Relaxed structures from a DFT study of the reaction NMe2* → NMe* + CH3* (ligand's decomposition on a metal; following HNMe2 → NMe2* + H) on bare Ir(111)

They can include metastable forms and reference structures, such as a clean host or a free molecule. Learned potentials proposed many of the starting structures, and made any amorphous part.

A slab (C2H6Ir64N), relaxed in r2SCAN+rVV10 with the first 32 atoms held:
73
Lattice="10.8437 0 0 -5.4218 9.3909 0 0 0 22.5" pbc="T T F"
Ir 0 1.565 6
Ir 2.711 1.565 6
Ir 5.422 1.565 6
Ir 8.133 1.565 6
Ir -1.356 3.913 6
Ir 1.356 3.913 6
Ir 4.066 3.913 6
Ir 6.777 3.913 6
Ir -2.711 6.261 6
Ir 0 6.261 6
Ir 2.711 6.261 6
Ir 5.422 6.261 6
Ir -4.066 8.608 6
Ir -1.356 8.608 6
Ir 1.356 8.608 6
Ir 4.066 8.608 6
Ir 1.356 0.783 8.214
Ir 4.066 0.783 8.214
Ir 6.777 0.783 8.214
Ir 9.488 0.783 8.214
Ir 0 3.13 8.214
Ir 2.711 3.13 8.214
Ir 5.422 3.13 8.214
Ir 8.133 3.13 8.214
Ir -1.356 5.478 8.214
Ir 1.356 5.478 8.214
Ir 4.066 5.478 8.214
Ir 6.777 5.478 8.214
Ir -2.711 7.826 8.214
Ir 0 7.826 8.214
Ir 2.711 7.826 8.214
Ir 5.422 7.826 8.214
Ir -0.003 0.006 10.384
Ir 2.713 0.003 10.39
Ir 6.774 2.349 10.385
Ir -1.353 2.357 10.394
Ir 1.35 2.363 10.401
Ir 4.06 2.355 10.387
Ir -2.703 4.699 10.395
Ir 0.003 4.698 10.364
Ir 2.696 4.711 10.422
Ir 5.414 4.697 10.39
Ir -4.067 7.042 10.383
Ir -1.348 7.035 10.401
Ir 1.359 7.027 10.42
Ir 4.052 7.038 10.399
Ir 0 9.387 10.387
Ir 2.707 9.386 10.392
Ir 0.005 1.52 12.564
Ir 2.718 1.568 12.568
Ir 5.421 1.566 12.569
Ir 8.129 1.571 12.566
Ir 4.076 3.897 12.566
Ir 6.781 3.908 12.566
Ir -2.747 6.288 12.564
Ir 5.445 6.258 12.556
Ir -4.064 8.609 12.565
Ir -1.351 8.612 12.569
Ir 1.346 8.623 12.566
Ir 4.077 8.629 12.556
Ir -1.392 3.892 12.651
Ir 1.373 3.889 12.652
Ir -0.012 6.292 12.653
Ir 2.767 6.293 12.68
N -0.013 4.691 13.873
C 2.908 6.376 14.782
H 3.812 6.902 15.091
H 2.941 5.358 15.174
H 2.04 6.91 15.172
C -0.092 4.648 15.322
H -0.108 3.605 15.647
H -1.009 5.147 15.644
H 0.772 5.154 15.754

A slab (C2H6Ir64N), relaxed in r2SCAN+rVV10 with the first 32 atoms held:
73
Lattice="10.8437 0 0 -5.4218 9.3909 0 0 0 22.5" pbc="T T F"
Ir 0 1.565 6
Ir 2.711 1.565 6
Ir 5.422 1.565 6
Ir 8.133 1.565 6
Ir -1.356 3.913 6
Ir 1.356 3.913 6
Ir 4.066 3.913 6
Ir 6.777 3.913 6
Ir -2.711 6.261 6
Ir 0 6.261 6
Ir 2.711 6.261 6
Ir 5.422 6.261 6
Ir -4.066 8.608 6
Ir -1.356 8.608 6
Ir 1.356 8.608 6
Ir 4.066 8.608 6
Ir 1.356 0.783 8.214
Ir 4.066 0.783 8.214
Ir 6.777 0.783 8.214
Ir 9.488 0.783 8.214
Ir 0 3.13 8.214
Ir 2.711 3.13 8.214
Ir 5.422 3.13 8.214
Ir 8.133 3.13 8.214
Ir -1.356 5.478 8.214
Ir 1.356 5.478 8.214
Ir 4.066 5.478 8.214
Ir 6.777 5.478 8.214
Ir -2.711 7.826 8.214
Ir 0 7.826 8.214
Ir 2.711 7.826 8.214
Ir 5.422 7.826 8.214
Ir -0.002 0.006 10.393
Ir 2.705 -0.001 10.391
Ir 8.131 0.002 10.392
Ir -1.357 2.361 10.408
Ir 1.348 2.363 10.398
Ir 4.06 2.351 10.389
Ir 6.779 2.352 10.382
Ir -2.701 4.691 10.408
Ir -0.009 4.692 10.413
Ir 2.701 4.699 10.386
Ir 5.421 4.697 10.391
Ir -4.065 7.042 10.394
Ir -1.349 7.033 10.398
Ir 1.351 7.036 10.387
Ir 4.056 7.041 10.39
Ir -0.003 9.387 10.391
Ir 8.125 1.547 12.559
Ir 0.016 1.564 12.561
Ir 2.707 1.572 12.563
Ir 5.413 1.56 12.566
Ir 4.11 3.886 12.571
Ir 6.758 3.916 12.558
Ir -2.704 6.276 12.56
Ir 5.41 6.263 12.563
Ir -4.068 8.606 12.569
Ir -1.352 8.601 12.564
Ir 4.062 8.596 12.563
Ir 1.354 8.658 12.57
Ir -1.411 3.881 12.699
Ir 1.363 3.883 12.666
Ir -0.017 6.28 12.663
Ir 2.741 6.278 12.654
N 1.375 5.486 13.892
C -1.547 3.809 14.8
H 8.388 3.294 15.113
H -0.683 3.269 15.189
H -1.568 4.829 15.187
C 1.457 5.532 15.34
H 2.365 5.02 15.665
H 1.489 6.575 15.664
H 0.586 5.042 15.777

A slab (C2H6Ir64N), relaxed in r2SCAN+rVV10 with the first 32 atoms held:
73
Lattice="10.8437 0 0 -5.4218 9.3909 0 0 0 22.5" pbc="T T F"
Ir 0 1.565 6
Ir 2.711 1.565 6
Ir 5.422 1.565 6
Ir 8.133 1.565 6
Ir -1.356 3.913 6
Ir 1.356 3.913 6
Ir 4.066 3.913 6
Ir 6.777 3.913 6
Ir -2.711 6.261 6
Ir 0 6.261 6
Ir 2.711 6.261 6
Ir 5.422 6.261 6
Ir -4.066 8.608 6
Ir -1.356 8.608 6
Ir 1.356 8.608 6
Ir 4.066 8.608 6
Ir 1.356 0.783 8.214
Ir 4.066 0.783 8.214
Ir 6.777 0.783 8.214
Ir 9.488 0.783 8.214
Ir 0 3.13 8.214
Ir 2.711 3.13 8.214
Ir 5.422 3.13 8.214
Ir 8.133 3.13 8.214
Ir -1.356 5.478 8.214
Ir 1.356 5.478 8.214
Ir 4.066 5.478 8.214
Ir 6.777 5.478 8.214
Ir -2.711 7.826 8.214
Ir 0 7.826 8.214
Ir 2.711 7.826 8.214
Ir 5.422 7.826 8.214
Ir -0.002 0.006 10.393
Ir 2.705 0 10.391
Ir 8.131 0.003 10.392
Ir -1.357 2.361 10.408
Ir 1.347 2.363 10.398
Ir 4.059 2.351 10.389
Ir 6.778 2.352 10.382
Ir -2.701 4.691 10.409
Ir -0.009 4.692 10.413
Ir 2.702 4.699 10.386
Ir 5.421 4.697 10.391
Ir -4.065 7.042 10.394
Ir -1.348 7.032 10.398
Ir 1.352 7.036 10.387
Ir 4.056 7.042 10.39
Ir -0.002 9.387 10.391
Ir 8.126 1.547 12.559
Ir 0.015 1.566 12.562
Ir 2.707 1.572 12.563
Ir 5.412 1.56 12.567
Ir 4.109 3.886 12.571
Ir 6.756 3.916 12.557
Ir -2.706 6.276 12.56
Ir 5.41 6.263 12.563
Ir -4.068 8.607 12.57
Ir -1.352 8.6 12.563
Ir 4.063 8.597 12.563
Ir 1.354 8.658 12.57
Ir -1.412 3.883 12.7
Ir 1.363 3.883 12.666
Ir -0.018 6.28 12.664
Ir 2.74 6.28 12.654
N 1.375 5.485 13.892
C -1.565 3.831 14.802
H 8.307 3.445 15.113
H -0.782 3.181 15.197
H -1.451 4.846 15.186
C 1.464 5.52 15.34
H 2.417 5.088 15.652
H 1.405 6.557 15.679
H 0.646 4.946 15.776

A slab (C2H6Ir64N), relaxed in r2SCAN+rVV10 with the first 32 atoms held:
73
Lattice="10.8437 0 0 -5.4218 9.3909 0 0 0 22.5" pbc="T T F"
Ir 0 1.565 6
Ir 2.711 1.565 6
Ir 5.422 1.565 6
Ir 8.133 1.565 6
Ir -1.356 3.913 6
Ir 1.356 3.913 6
Ir 4.066 3.913 6
Ir 6.777 3.913 6
Ir -2.711 6.261 6
Ir 0 6.261 6
Ir 2.711 6.261 6
Ir 5.422 6.261 6
Ir -4.066 8.608 6
Ir -1.356 8.608 6
Ir 1.356 8.608 6
Ir 4.066 8.608 6
Ir 1.356 0.783 8.214
Ir 4.066 0.783 8.214
Ir 6.777 0.783 8.214
Ir 9.488 0.783 8.214
Ir 0 3.13 8.214
Ir 2.711 3.13 8.214
Ir 5.422 3.13 8.214
Ir 8.133 3.13 8.214
Ir -1.356 5.478 8.214
Ir 1.356 5.478 8.214
Ir 4.066 5.478 8.214
Ir 6.777 5.478 8.214
Ir -2.711 7.826 8.214
Ir 0 7.826 8.214
Ir 2.711 7.826 8.214
Ir 5.422 7.826 8.214
Ir -0.003 0.006 10.384
Ir 2.713 0.003 10.39
Ir 6.774 2.349 10.385
Ir -1.353 2.357 10.394
Ir 1.35 2.363 10.401
Ir 4.06 2.354 10.387
Ir -2.703 4.698 10.395
Ir 0.003 4.698 10.365
Ir 2.696 4.71 10.422
Ir 5.414 4.697 10.39
Ir -4.067 7.043 10.383
Ir -1.348 7.035 10.401
Ir 1.359 7.027 10.42
Ir 4.052 7.038 10.399
Ir 0.001 9.387 10.387
Ir 2.707 9.386 10.392
Ir 0.005 1.519 12.564
Ir 2.718 1.568 12.568
Ir 5.421 1.566 12.568
Ir 8.129 1.571 12.567
Ir 4.076 3.897 12.566
Ir 6.781 3.908 12.566
Ir -2.747 6.288 12.563
Ir 5.445 6.258 12.556
Ir -4.064 8.609 12.565
Ir -1.351 8.612 12.569
Ir 1.347 8.623 12.566
Ir 4.076 8.628 12.557
Ir -1.392 3.893 12.651
Ir 1.372 3.889 12.652
Ir -0.011 6.292 12.653
Ir 2.767 6.292 12.68
N -0.014 4.692 13.874
C 2.912 6.365 14.782
H 3.843 6.842 15.092
H 2.894 5.346 15.171
H 2.073 6.942 15.175
C -0.097 4.653 15.323
H -1.012 5.158 15.641
H -0.119 3.611 15.651
H 0.768 5.156 15.756
